Relaxed structures from a DFT study of Co on Hf's site in free-standing monolayer 1T-HfS2

They can include metastable forms and reference structures, such as a clean host or a free molecule. Learned potentials proposed many of the starting structures, and made any amorphous part.

A slab (CoHf35S72, charge +2, net moment 1 μB), relaxed in r2SCAN+rVV10:
108
Lattice="21.7999 0 0 -10.8999 18.8793 0 0 0 19" pbc="T T F"
S 1.682 0.974 8.027
S 5.494 1.083 7.969
S 3.684 4.22 7.968
S 7.332 4.235 8.027
S 18.056 4.261 7.984
S 12.717 13.507 7.982
S 5.451 13.636 8.049
S 3.634 16.784 8.049
S 7.282 16.791 8.004
S 9.086 1.05 8.065
S 20.154 1.028 8.137
S 12.719 1.066 8.077
S 16.352 1.081 8.056
S -0.008 4.14 8.078
S 10.93 4.218 8.092
S 14.533 4.22 8.122
S -1.835 7.334 8.121
S 1.805 7.329 8.078
S 5.451 7.346 8.064
S 16.343 7.35 8.148
S 9.116 7.358 8.092
S 12.734 7.353 8.147
S -3.648 10.482 8.137
S -0.009 10.483 8.096
S 3.625 10.483 8.075
S 7.281 10.484 8.076
S 10.92 10.477 8.121
S 14.536 10.48 8.147
S -5.467 13.626 8.12
S -1.827 13.633 8.096
S 1.806 13.631 8.076
S 9.11 13.623 8.055
S -7.32 16.805 8.077
S -3.652 16.781 8.078
S -0.01 16.78 8.075
S 10.964 16.944 8.139
Hf 3.696 0.107 9.311
Hf 1.941 3.151 9.311
Hf 19.767 3.254 9.259
Hf 12.7 15.493 9.256
Co 10.838 18.846 9.325
Hf 5.519 3.188 9.43
Hf 9.087 15.753 9.448
Hf 7.29 18.874 9.447
Hf 7.302 0.001 9.505
Hf 12.696 3.147 9.538
Hf 9.104 3.156 9.501
Hf 0.012 6.277 9.519
Hf 3.65 6.326 9.505
Hf 7.284 6.308 9.5
Hf -1.797 9.449 9.54
Hf 1.816 9.44 9.517
Hf 9.072 9.423 9.538
Hf 5.455 9.457 9.5
Hf -3.617 12.601 9.54
Hf 0.006 12.592 9.535
Hf 3.63 12.59 9.502
Hf 7.255 12.604 9.478
Hf -1.818 15.735 9.517
Hf 1.817 15.731 9.503
Hf 5.457 15.739 9.47
Hf -5.46 15.754 9.519
Hf 0.017 18.877 9.5
Hf 3.644 18.862 9.479
Hf 16.27 3.129 9.563
Hf 10.907 6.298 9.564
Hf 14.52 6.295 9.603
Hf -3.656 6.36 9.592
Hf -5.45 9.441 9.587
Hf 12.71 9.429 9.602
Hf -7.221 12.535 9.59
Hf 10.844 12.527 9.562
S 3.705 2.141 10.82
S 9.215 17.907 10.751
S 7.262 2.111 10.908
S 18.243 2.123 10.869
S -1.812 5.125 10.9
S 1.824 5.133 10.885
S 5.458 5.237 10.908
S 3.636 8.374 10.946
S 5.458 11.551 10.932
S -7.371 14.75 10.897
S 3.656 14.699 10.922
S 7.299 14.721 10.906
S 10.959 14.738 10.868
S -1.832 17.843 10.946
S 1.831 17.833 10.932
S 5.498 17.842 10.905
S -5.545 17.894 10.884
S 0.47 1.454 10.983
S 10.895 2.089 10.955
S 14.535 2.067 10.971
S 9.07 5.238 10.956
S 12.707 5.228 11.006
S 16.363 5.225 10.995
S -3.613 8.392 11.021
S 0.012 8.356 10.962
S 7.255 8.393 10.954
S 10.88 8.392 11.005
S 14.538 8.395 11.032
S -1.81 11.543 10.977
S 1.828 11.534 10.952
S -5.441 11.557 11.02
S 9.056 11.556 10.97
S 12.705 11.561 10.994
S -3.66 14.715 10.962
S 0.001 14.697 10.953
S -9.408 18.564 10.983

A slab (CoHf35S72, charge +2, net moment 1 μB), relaxed in r2SCAN+rVV10:
108
Lattice="21.7999 0 0 -10.8999 18.8793 0 0 0 19" pbc="T T F"
S 0.131 4.214 7.945
S 18.137 4.164 7.856
S -1.825 7.359 7.939
S 20.09 0.782 8.011
S 16.327 1.009 8.002
S 14.526 4.165 8.036
S 16.343 7.323 7.998
S 1.881 7.365 8.005
S -3.656 10.512 8.013
S -0.003 10.516 7.999
S 3.659 10.501 8.037
S 14.519 10.492 8.047
S 1.803 13.654 8.043
S 7.264 16.704 8.022
S 12.687 1.033 8.091
S 3.732 4.221 8.071
S 10.885 4.176 8.112
S 9.088 7.325 8.107
S 12.709 7.321 8.063
S 5.502 7.354 8.073
S 7.289 10.489 8.065
S 10.897 10.475 8.074
S 5.455 13.626 8.052
S 9.094 13.623 8.053
S -5.492 13.687 8.088
S -1.849 13.669 8.06
S 12.696 13.665 8.099
S -0.039 16.796 8.097
S 3.612 16.772 8.056
S 10.886 16.812 8.123
S 9.02 1.046 8.157
S 7.256 4.176 8.166
S -3.703 16.82 8.154
S -7.343 16.917 8.242
S 5.298 1.018 8.289
S 1.378 1.042 8.649
Hf 19.943 3.123 9.114
Hf -0.025 6.347 9.334
Hf 16.346 3.106 9.428
Hf -3.632 6.289 9.393
Hf -1.826 9.461 9.414
Hf 1.805 9.478 9.427
Hf 7.276 18.84 9.373
Hf 12.721 3.131 9.518
Hf 1.983 3.438 9.498
Hf 10.921 6.288 9.537
Hf 14.546 6.273 9.467
Hf 3.708 6.425 9.501
Hf 9.102 9.433 9.532
Hf 12.724 9.42 9.496
Hf 16.342 9.433 9.451
Hf 5.474 9.484 9.501
Hf -3.65 12.584 9.484
Hf -0.017 12.603 9.466
Hf 3.616 12.6 9.47
Hf 7.258 12.574 9.5
Hf 10.905 12.56 9.518
Hf 14.51 12.575 9.507
Hf -1.843 15.735 9.535
Hf 1.794 15.731 9.506
Hf 5.424 15.725 9.482
Hf 9.046 15.669 9.498
Co 10.691 18.517 9.501
Hf 3.636 18.854 9.494
Hf 7.261 0 9.609
Hf 9.104 3.15 9.588
Hf 7.304 6.303 9.576
Hf -5.485 15.71 9.573
Hf 12.678 15.719 9.624
Hf -0.002 18.871 9.551
Hf 5.507 3.152 9.666
Hf -7.27 18.833 9.882
S 0.207 1.716 10.347
S -1.77 5.099 10.71
S 18.322 2.101 10.756
S 16.416 5.204 10.848
S -3.607 8.336 10.845
S -0.014 8.373 10.836
S 14.598 2.089 10.914
S 12.76 5.234 10.942
S 1.787 5.342 10.928
S 3.616 8.443 10.93
S 14.563 8.365 10.905
S -5.451 11.505 10.911
S -1.828 11.516 10.891
S 1.798 11.536 10.896
S 9.071 11.539 10.948
S 12.716 11.516 10.946
S 5.438 11.559 10.936
S -0.016 14.669 10.94
S 3.622 14.677 10.927
S 7.251 14.689 10.946
S 5.487 17.829 10.9
S 9.115 17.833 10.878
S 10.929 2.091 10.99
S 5.434 5.311 10.997
S 9.106 5.256 11.004
S 7.262 8.421 10.966
S 10.921 8.39 10.959
S -7.293 14.646 10.999
S 10.832 14.643 10.976
S -3.659 14.664 10.965
S -9.374 17.789 10.985
S -1.832 17.817 11.004
S 1.825 17.821 10.954
S 7.282 2.1 11.062
S 3.578 2.22 11.053
S -5.468 17.791 11.144

A slab (CoHf35S72, charge +2, net moment 3 μB), relaxed in r2SCAN+rVV10:
108
Lattice="21.7999 0 0 -10.8999 18.8793 0 0 0 19" pbc="T T F"
S 19.933 0.955 7.671
S 18.125 4.2 7.724
S 16.27 1.057 7.778
S 0.136 4.172 7.84
S -1.825 7.349 7.817
S 7.286 16.68 7.825
S 12.665 1.056 7.917
S 14.505 4.196 7.889
S 1.882 7.34 7.885
S 16.336 7.337 7.886
S -3.659 10.51 7.9
S -0.001 10.498 7.86
S 3.666 10.479 7.897
S 1.804 13.635 7.876
S 5.469 13.598 7.887
S -1.853 13.659 7.934
S -0.051 16.792 7.936
S 3.6 16.77 7.853
S 9.015 1.052 8.032
S 3.717 4.194 7.989
S 10.865 4.195 7.986
S 5.497 7.339 7.966
S 9.08 7.339 8.009
S 12.696 7.349 7.962
S 7.298 10.483 7.956
S 10.904 10.513 8.011
S 14.512 10.512 7.974
S 9.126 13.613 7.965
S -5.491 13.702 8.033
S 7.235 4.171 8.068
S 12.712 13.756 8.148
S -3.718 16.799 8.069
S 10.97 16.775 8.117
S 5.285 0.98 8.27
S -7.356 16.905 8.317
S 1.4 0.934 8.703
Hf 19.916 3.138 8.98
Co 10.397 18.625 9.112
Hf 7.197 18.858 9.085
Hf -0.029 6.339 9.215
Hf 16.321 3.13 9.266
Hf 14.535 6.288 9.348
Hf 18.16 6.301 9.279
Hf -1.824 9.457 9.286
Hf 1.808 9.466 9.291
Hf -0.014 12.594 9.316
Hf 3.617 12.591 9.31
Hf 1.795 15.724 9.318
Hf 5.417 15.717 9.267
Hf 3.601 18.859 9.29
Hf 12.707 3.14 9.37
Hf 1.958 3.413 9.405
Hf 10.911 6.294 9.429
Hf 3.705 6.405 9.4
Hf 9.1 9.44 9.443
Hf 12.723 9.432 9.421
Hf 16.341 9.443 9.352
Hf 5.474 9.476 9.384
Hf -3.643 12.575 9.383
Hf 7.262 12.573 9.382
Hf -1.825 15.73 9.409
Hf 9.047 15.672 9.384
Hf -0.014 18.869 9.395
Hf 9.099 3.147 9.472
Hf 7.295 6.297 9.476
Hf 10.921 12.583 9.482
Hf 14.515 12.589 9.451
Hf -3.639 18.873 9.508
Hf 5.501 3.126 9.58
Hf -5.442 15.701 9.569
Hf -9.057 15.775 9.846
Hf -7.245 18.764 10.011
S 0.187 1.609 10.309
S 18.287 2.069 10.566
S -1.786 5.104 10.59
S 14.59 2.077 10.741
S 16.402 5.195 10.719
S -3.598 8.339 10.733
S -0.009 8.364 10.708
S 1.809 11.533 10.747
S 3.631 14.689 10.74
S 5.488 17.847 10.666
S 9.034 17.888 10.658
S 10.94 2.084 10.849
S 12.756 5.227 10.816
S 1.769 5.333 10.817
S 3.609 8.441 10.809
S 14.567 8.36 10.808
S -5.419 11.488 10.828
S -1.798 11.503 10.766
S 5.425 11.565 10.802
S 0.019 14.662 10.786
S 7.207 14.71 10.793
S 1.844 17.816 10.772
S 5.43 5.312 10.9
S 9.105 5.253 10.895
S 7.252 8.423 10.862
S 10.913 8.387 10.868
S 9.046 11.546 10.865
S 12.72 11.509 10.894
S -3.586 14.633 10.89
S -1.78 17.808 10.876
S 7.302 2.103 10.966
S 3.554 2.246 10.989
S -7.196 14.577 11.029
S 10.758 14.666 10.961
S -5.312 17.758 11.13
S -8.973 17.678 11.329

A slab (CoHf35S72, charge +2, net moment 3 μB), relaxed in r2SCAN+rVV10:
108
Lattice="21.7999 0 0 -10.8999 18.8793 0 0 0 19" pbc="T T F"
S 1.993 1.153 7.804
S 5.63 1.117 7.977
S 3.781 4.32 7.977
S -0.067 4.129 8.149
S 7.4 4.274 8.127
S -7.359 16.759 8.148
S 9.138 1.065 8.195
S 18.034 4.241 8.156
S -1.847 7.331 8.238
S 1.811 7.348 8.177
S 5.49 7.384 8.196
S -0.006 10.489 8.225
S 3.637 10.497 8.231
S 12.688 13.5 8.155
S -5.476 13.616 8.237
S -1.821 13.632 8.225
S 1.814 13.635 8.244
S -3.633 16.776 8.176
S 0.007 16.783 8.23
S 12.74 1.07 8.263
S 16.358 1.062 8.285
S 10.963 4.231 8.259
S 14.544 4.212 8.312
S 16.338 7.343 8.301
S 9.144 7.381 8.259
S 12.743 7.359 8.322
S -3.653 10.479 8.264
S 7.295 10.501 8.263
S 10.918 10.492 8.312
S 14.527 10.48 8.301
S 5.451 13.641 8.255
S 9.097 13.638 8.284
S 3.638 16.782 8.255
S 7.269 16.785 8.265
S 20.114 0.968 8.369
S 10.893 16.938 8.369
Hf 3.717 0.17 9.18
Hf 2.004 3.137 9.181
Hf 19.76 3.251 9.421
Hf 12.694 15.489 9.42
Hf 5.559 3.211 9.452
Hf 7.295 0.011 9.601
Hf 9.12 3.159 9.64
Hf 0.032 6.261 9.606
Hf 3.655 6.315 9.602
Hf 7.294 6.321 9.64
Hf 1.817 9.432 9.645
Hf -1.824 15.739 9.644
Hf -5.463 15.779 9.604
Hf 10.903 -0.001 9.661
Hf 12.699 3.152 9.729
Hf 10.912 6.302 9.741
Hf -3.646 6.364 9.732
Hf -5.443 9.445 9.726
Hf -1.793 9.444 9.658
Hf 5.449 9.445 9.662
Hf 9.078 9.424 9.729
Hf -7.213 12.542 9.731
Hf -3.619 12.607 9.658
Hf -0.002 12.587 9.678
Hf 3.617 12.58 9.684
Hf 7.235 12.58 9.69
Hf 1.802 15.724 9.684
Hf 5.427 15.721 9.698
Hf 9.042 15.706 9.718
Co 10.539 18.673 9.71
Hf 3.611 18.858 9.69
Hf 7.221 18.859 9.718
Hf 16.265 3.138 9.777
Hf 14.525 6.301 9.778
Hf 12.718 9.431 9.778
Hf 10.849 12.52 9.777
S 3.697 2.136 10.775
S 1.852 5.086 10.9
S -5.571 17.942 10.899
S 0.51 1.466 10.954
S 7.244 2.126 10.997
S -1.785 5.131 11.028
S 5.462 5.213 10.998
S -7.35 14.77 11.027
S -9.377 18.592 10.954
S 10.885 2.092 11.121
S 18.247 2.139 11.076
S 9.071 5.239 11.108
S 0.012 8.33 11.07
S 3.631 8.36 11.073
S 7.253 8.383 11.122
S -1.823 11.536 11.103
S 1.805 11.514 11.104
S 5.44 11.535 11.121
S -3.681 14.727 11.07
S -0.027 14.688 11.104
S 3.621 14.678 11.125
S 7.257 14.685 11.149
S 10.975 14.736 11.075
S -1.846 17.846 11.072
S 1.808 17.826 11.121
S 5.445 17.824 11.149
S 14.526 2.072 11.176
S 12.716 5.238 11.187
S 16.381 5.244 11.172
S -3.602 8.396 11.156
S 10.893 8.395 11.187
S 14.557 8.406 11.196
S 9.056 11.547 11.176
S -5.432 11.564 11.156
S 12.73 11.567 11.171
S 9.029 17.801 11.169

A slab (CoHf35S72, charge +2, net moment 5 μB), relaxed in r2SCAN+rVV10:
108
Lattice="21.7999 0 0 -10.8999 18.8793 0 0 0 19" pbc="T T F"
S 19.946 0.922 7.861
S 16.307 1.036 7.95
S 0.113 4.227 7.928
S 18.134 4.192 7.863
S -1.828 7.356 7.945
S 12.686 1.048 8.028
S 3.719 4.213 8.033
S 14.527 4.182 8.006
S 5.489 7.349 8.035
S 12.713 7.337 8.04
S 16.348 7.334 7.997
S 1.868 7.359 7.988
S -3.656 10.506 8.003
S -0.007 10.505 7.978
S 3.653 10.491 8.003
S 7.286 10.484 8.031
S 14.523 10.494 8.043
S 1.801 13.642 7.996
S 5.452 13.615 8.005
S 9.095 13.609 8.027
S -1.847 13.659 8.025
S 7.258 16.709 7.969
S -0.038 16.792 8.035
S 3.606 16.772 7.991
S 9.035 1.051 8.089
S 7.261 4.183 8.106
S 10.889 4.189 8.061
S 9.091 7.337 8.067
S 10.904 10.489 8.06
S -5.485 13.678 8.069
S 12.713 13.679 8.12
S 10.918 16.709 8.053
S -3.692 16.807 8.098
S 5.31 1.01 8.238
S -7.334 16.906 8.234
S 1.397 1.04 8.643
Hf 19.951 3.13 9.115
Hf -0.022 6.334 9.344
Co 10.447 18.488 9.278
Hf 7.246 18.853 9.318
Hf 16.345 3.12 9.407
Hf -3.628 6.289 9.404
Hf 14.545 6.278 9.447
Hf -1.824 9.455 9.408
Hf 1.804 9.466 9.407
Hf -0.018 12.598 9.432
Hf 3.614 12.592 9.428
Hf 1.792 15.73 9.443
Hf 5.417 15.722 9.42
Hf 3.618 18.862 9.432
Hf 7.25 0.007 9.539
Hf 12.718 3.138 9.473
Hf 9.099 3.151 9.526
Hf 1.963 3.405 9.476
Hf 7.296 6.296 9.524
Hf 10.916 6.289 9.498
Hf 3.698 6.398 9.472
Hf 9.099 9.434 9.502
Hf 12.725 9.425 9.487
Hf 16.345 9.436 9.452
Hf 5.469 9.471 9.466
Hf -3.647 12.584 9.464
Hf 7.256 12.568 9.467
Hf 10.914 12.572 9.508
Hf 14.514 12.582 9.498
Hf -5.467 15.72 9.545
Hf -1.838 15.738 9.49
Hf 9.036 15.665 9.462
Hf -0.012 18.874 9.488
Hf 5.494 3.139 9.594
Hf -9.088 15.758 9.681
Hf -7.278 18.821 9.9
S 0.235 1.699 10.349
S 18.295 2.093 10.731
S -1.775 5.111 10.727
S 16.399 5.206 10.844
S -0.009 8.382 10.831
S 5.46 17.831 10.835
S 10.926 2.089 10.932
S 14.58 2.083 10.871
S 12.75 5.233 10.909
S 1.787 5.335 10.913
S -3.607 8.349 10.85
S 3.619 8.431 10.899
S 7.261 8.413 10.928
S 10.913 8.386 10.934
S 14.556 8.366 10.899
S -5.438 11.511 10.906
S -1.818 11.522 10.872
S 1.803 11.538 10.864
S 9.064 11.537 10.924
S 12.716 11.518 10.942
S 5.432 11.551 10.899
S -3.634 14.665 10.936
S -0.005 14.673 10.893
S 3.619 14.681 10.872
S 7.229 14.683 10.9
S -1.816 17.822 10.943
S 1.823 17.82 10.892
S 9.021 17.819 10.86
S 7.291 2.101 10.997
S 3.609 2.228 11.029
S 5.444 5.301 10.95
S 9.103 5.251 10.955
S -7.245 14.635 11.001
S 10.816 14.662 10.964
S -9.113 17.726 11.139
S -5.398 17.786 11.101

A slab (CoHf35S72, net moment 1 μB), relaxed in r2SCAN+rVV10:
108
Lattice="21.7999 0 0 -10.8999 18.8793 0 0 0 19" pbc="T T F"
S 9.09 13.666 8.05
S 1.67 0.965 8.146
S 5.42 1.04 8.057
S 9.074 1.041 8.064
S 12.725 1.041 8.061
S 16.38 1.04 8.052
S 20.131 0.965 8.143
S 0.001 4.193 8.069
S 3.61 4.175 8.06
S 7.261 4.192 8.057
S 10.899 4.192 8.055
S 14.539 4.193 8.053
S 18.191 4.175 8.056
S -1.81 7.335 8.078
S 1.811 7.335 8.079
S 5.438 7.338 8.066
S 9.08 7.343 8.055
S 12.719 7.343 8.054
S 16.362 7.338 8.064
S -3.629 10.49 8.074
S 0 10.486 8.079
S 3.629 10.489 8.075
S 7.263 10.498 8.061
S 10.9 10.493 8.051
S 14.537 10.5 8.062
S -5.452 13.644 8.073
S -1.818 13.635 8.077
S 1.817 13.635 8.076
S 5.452 13.643 8.071
S 12.71 13.667 8.051
S -7.268 16.784 8.064
S -3.642 16.781 8.075
S -0.001 16.778 8.072
S 3.641 16.78 8.071
S 7.269 16.784 8.061
S 10.9 16.953 8.141
Co 0 0 9.495
Hf 3.591 0 9.498
Hf 7.251 0 9.502
Hf 10.9 0 9.5
Hf 14.549 0.001 9.497
Hf 18.209 0 9.494
Hf -1.795 3.109 9.499
Hf 1.795 3.109 9.501
Hf 5.435 3.138 9.489
Hf 9.078 3.145 9.491
Hf 12.721 3.145 9.489
Hf 16.364 3.139 9.483
Hf -3.625 6.279 9.502
Hf 0 6.277 9.52
Hf 3.625 6.28 9.506
Hf 7.263 6.29 9.492
Hf 10.9 6.293 9.489
Hf 14.538 6.29 9.489
Hf -5.45 9.439 9.501
Hf -1.816 9.435 9.515
Hf 1.816 9.435 9.515
Hf 5.45 9.44 9.502
Hf 9.084 9.444 9.488
Hf 12.716 9.445 9.488
Hf -7.275 12.6 9.497
Hf -3.637 12.589 9.512
Hf 0 12.586 9.514
Hf 3.638 12.589 9.511
Hf 7.275 12.6 9.495
Hf 10.9 12.603 9.478
Hf -5.464 15.741 9.514
Hf -1.821 15.734 9.511
Hf 1.821 15.734 9.51
Hf 5.464 15.741 9.509
Hf -9.105 15.77 9.495
Hf 9.104 15.77 9.494
S -9.232 17.915 10.848
S 9.23 17.915 10.847
S 0 1.926 10.852
S 3.63 2.094 10.935
S 7.258 2.099 10.928
S 10.901 2.101 10.928
S 14.543 2.099 10.924
S 18.169 2.094 10.93
S -1.81 5.211 10.946
S 1.809 5.211 10.948
S 5.447 5.235 10.93
S 9.083 5.244 10.927
S 12.718 5.243 10.925
S 16.353 5.235 10.926
S -3.637 8.379 10.94
S 3.637 8.38 10.941
S 7.271 8.39 10.929
S 10.9 8.393 10.924
S 14.529 8.389 10.927
S -5.463 11.542 10.937
S -1.82 11.537 10.948
S 1.82 11.537 10.948
S 5.463 11.543 10.936
S 9.09 11.546 10.922
S 12.71 11.545 10.922
S -7.292 14.706 10.94
S -3.639 14.688 10.946
S 0.001 14.688 10.946
S 3.64 14.688 10.944
S 7.292 14.706 10.938
S 10.899 14.688 10.926
S -5.482 17.84 10.944
S -1.825 17.838 10.938
S 1.827 17.839 10.936
S 5.481 17.84 10.939
S 0 8.385 10.95

A slab (CoHf35S72, net moment 3 μB), relaxed in r2SCAN+rVV10:
108
Lattice="21.7999 0 0 -10.8999 18.8793 0 0 0 19" pbc="T T F"
S 19.958 1.063 7.91
S 12.701 1.043 8.04
S 16.311 1.055 7.973
S 0.036 4.193 8.01
S 10.879 4.198 8.043
S 14.506 4.211 8.008
S 18.142 4.226 7.973
S -1.809 7.346 8.045
S 12.704 7.359 8.043
S 16.347 7.359 8.04
S 3.634 16.773 8.046
S 7.287 16.752 8.011
S 5.395 1.009 8.129
S 9.064 1.039 8.073
S 3.616 4.161 8.069
S 7.247 4.185 8.066
S 1.817 7.335 8.06
S 5.435 7.337 8.063
S 9.07 7.35 8.054
S -3.63 10.5 8.073
S 0.003 10.489 8.07
S 3.632 10.49 8.066
S 7.264 10.504 8.063
S 10.899 10.512 8.066
S 14.533 10.511 8.073
S -1.819 13.637 8.091
S 1.818 13.632 8.07
S 5.456 13.638 8.061
S -5.448 13.656 8.113
S 9.105 13.667 8.07
S 12.724 13.703 8.129
S -3.65 16.769 8.113
S -0.008 16.774 8.073
S 1.72 0.928 8.186
S -7.27 16.783 8.175
S 10.956 16.925 8.187
Hf 18.234 0.037 9.332
Hf 19.984 3.069 9.332
Hf 16.354 3.145 9.408
Hf 7.242 0 9.527
Hf 10.901 0.001 9.498
Hf 14.559 0.001 9.468
Co 21.792 0.004 9.491
Hf 1.765 3.057 9.499
Hf 5.419 3.121 9.507
Hf 9.069 3.144 9.494
Hf 12.714 3.145 9.461
Hf -3.621 6.27 9.467
Hf -0.007 6.255 9.489
Hf 3.613 6.258 9.499
Hf 7.252 6.288 9.49
Hf 10.894 6.297 9.479
Hf 14.534 6.297 9.46
Hf -5.45 9.439 9.497
Hf -1.813 9.427 9.5
Hf 1.82 9.424 9.505
Hf 5.45 9.439 9.498
Hf 9.08 9.455 9.49
Hf 12.712 9.453 9.494
Hf -7.278 12.607 9.527
Hf -3.634 12.583 9.534
Hf 0.007 12.582 9.515
Hf 3.648 12.591 9.505
Hf 7.287 12.621 9.5
Hf 10.907 12.626 9.508
Hf -1.814 15.735 9.534
Hf 1.83 15.736 9.5
Hf 5.48 15.757 9.49
Hf 9.134 15.822 9.5
Hf -5.453 15.734 9.59
Hf -9.082 15.809 9.67
Hf -7.333 18.839 9.669
S -0.056 1.954 10.814
S 18.17 2.096 10.824
S 9.18 17.951 10.814
S 7.267 2.106 10.95
S 10.908 2.107 10.921
S 14.549 2.111 10.883
S -1.826 5.18 10.868
S 1.795 5.213 10.928
S 5.444 5.242 10.936
S 9.082 5.248 10.925
S 12.718 5.244 10.903
S 16.347 5.225 10.883
S -3.634 8.37 10.921
S 0 8.369 10.929
S 3.635 8.377 10.933
S 7.268 8.39 10.929
S 10.896 8.39 10.925
S 14.53 8.38 10.921
S 1.829 11.53 10.941
S 5.463 11.542 10.934
S 9.082 11.543 10.937
S 12.71 11.533 10.95
S 3.652 14.695 10.93
S 7.282 14.718 10.929
S 1.835 17.841 10.922
S 5.502 17.871 10.869
S 3.613 2.129 10.987
S -5.448 11.522 10.954
S -1.804 11.521 10.951
S -7.241 14.652 11.025
S -3.605 14.668 10.988
S 0.02 14.682 10.951
S 10.863 14.685 10.988
S -5.41 17.824 11.025
S -1.802 17.837 10.954
S -9.059 17.816 11.09

A slab (CoHf35S72, net moment 3 μB), relaxed in r2SCAN+rVV10:
108
Lattice="21.7999 0 0 -10.8999 18.8793 0 0 0 19" pbc="T T F"
S 19.904 0.965 7.797
S 18.133 4.212 7.843
S 16.305 1.032 7.937
S 0.126 4.238 7.915
S -1.824 7.364 7.946
S 12.681 1.043 8.007
S 3.716 4.203 8.038
S 10.888 4.189 8.038
S 14.528 4.189 7.979
S 5.482 7.341 8.033
S 12.715 7.339 8.024
S 16.353 7.338 7.988
S 1.868 7.36 7.993
S -3.65 10.51 8.009
S -0.006 10.503 7.988
S 3.649 10.491 8.008
S 7.276 10.472 8.03
S 10.906 10.486 8.05
S 14.529 10.496 8.041
S 1.803 13.634 8.004
S 5.449 13.612 8.008
S 9.085 13.59 8.039
S -1.846 13.652 8.036
S 7.262 16.709 7.963
S -0.037 16.781 8.03
S 3.613 16.758 7.986
S 9.031 1.046 8.076
S 7.255 4.179 8.097
S 9.087 7.333 8.052
S -5.479 13.684 8.084
S 12.721 13.68 8.125
S 10.925 16.663 8.059
S -3.695 16.795 8.108
S 5.304 1.006 8.252
S -7.321 16.919 8.268
S 1.42 1.034 8.657
Hf 19.954 3.105 9.073
Co 10.445 18.565 9.25
Hf 7.308 18.847 9.322
Hf 12.723 3.131 9.439
Hf 16.352 3.106 9.37
Hf -3.627 6.284 9.4
Hf -0.026 6.325 9.35
Hf 14.548 6.28 9.43
Hf 16.34 9.444 9.45
Hf -1.824 9.456 9.419
Hf 1.809 9.465 9.418
Hf -0.01 12.603 9.443
Hf 3.631 12.595 9.443
Hf 1.809 15.734 9.442
Hf 5.452 15.724 9.435
Hf 3.651 18.856 9.405
Hf 7.249 0.001 9.533
Hf 9.099 3.146 9.503
Hf 1.956 3.393 9.486
Hf 7.294 6.297 9.511
Hf 10.919 6.295 9.475
Hf 3.698 6.398 9.473
Hf 9.095 9.446 9.484
Hf 12.721 9.439 9.476
Hf 5.48 9.487 9.467
Hf -3.652 12.586 9.48
Hf 7.283 12.61 9.471
Hf 10.901 12.597 9.493
Hf 14.498 12.603 9.508
Hf -1.836 15.739 9.493
Hf 9.098 15.753 9.466
Hf 0.002 18.87 9.469
Hf 5.489 3.13 9.593
Hf -5.483 15.719 9.579
Hf -9.123 15.801 9.694
Hf -7.293 18.811 9.951
S 0.215 1.724 10.345
S 18.301 2.116 10.71
S -1.779 5.11 10.713
S 14.581 2.09 10.845
S 16.392 5.202 10.824
S -3.61 8.345 10.849
S -0.01 8.38 10.836
S 5.45 17.841 10.824
S 10.931 2.093 10.91
S 9.107 5.247 10.935
S 12.748 5.227 10.884
S 1.781 5.334 10.918
S 5.449 5.302 10.947
S 3.618 8.422 10.902
S 7.266 8.406 10.921
S 10.912 8.379 10.916
S 14.553 8.361 10.888
S -5.437 11.501 10.911
S -1.815 11.522 10.882
S 1.804 11.536 10.873
S 5.428 11.536 10.902
S 9.07 11.525 10.923
S 12.71 11.509 10.936
S 0 14.677 10.896
S 3.619 14.684 10.876
S 7.222 14.665 10.896
S -1.807 17.828 10.935
S 1.823 17.828 10.876
S 8.97 17.799 10.869
S 7.302 2.104 10.989
S -7.247 14.622 11.009
S 10.823 14.648 10.982
S -3.623 14.665 10.95
S 3.617 2.241 11.053
S -5.369 17.791 11.118
S -9.067 17.714 11.203
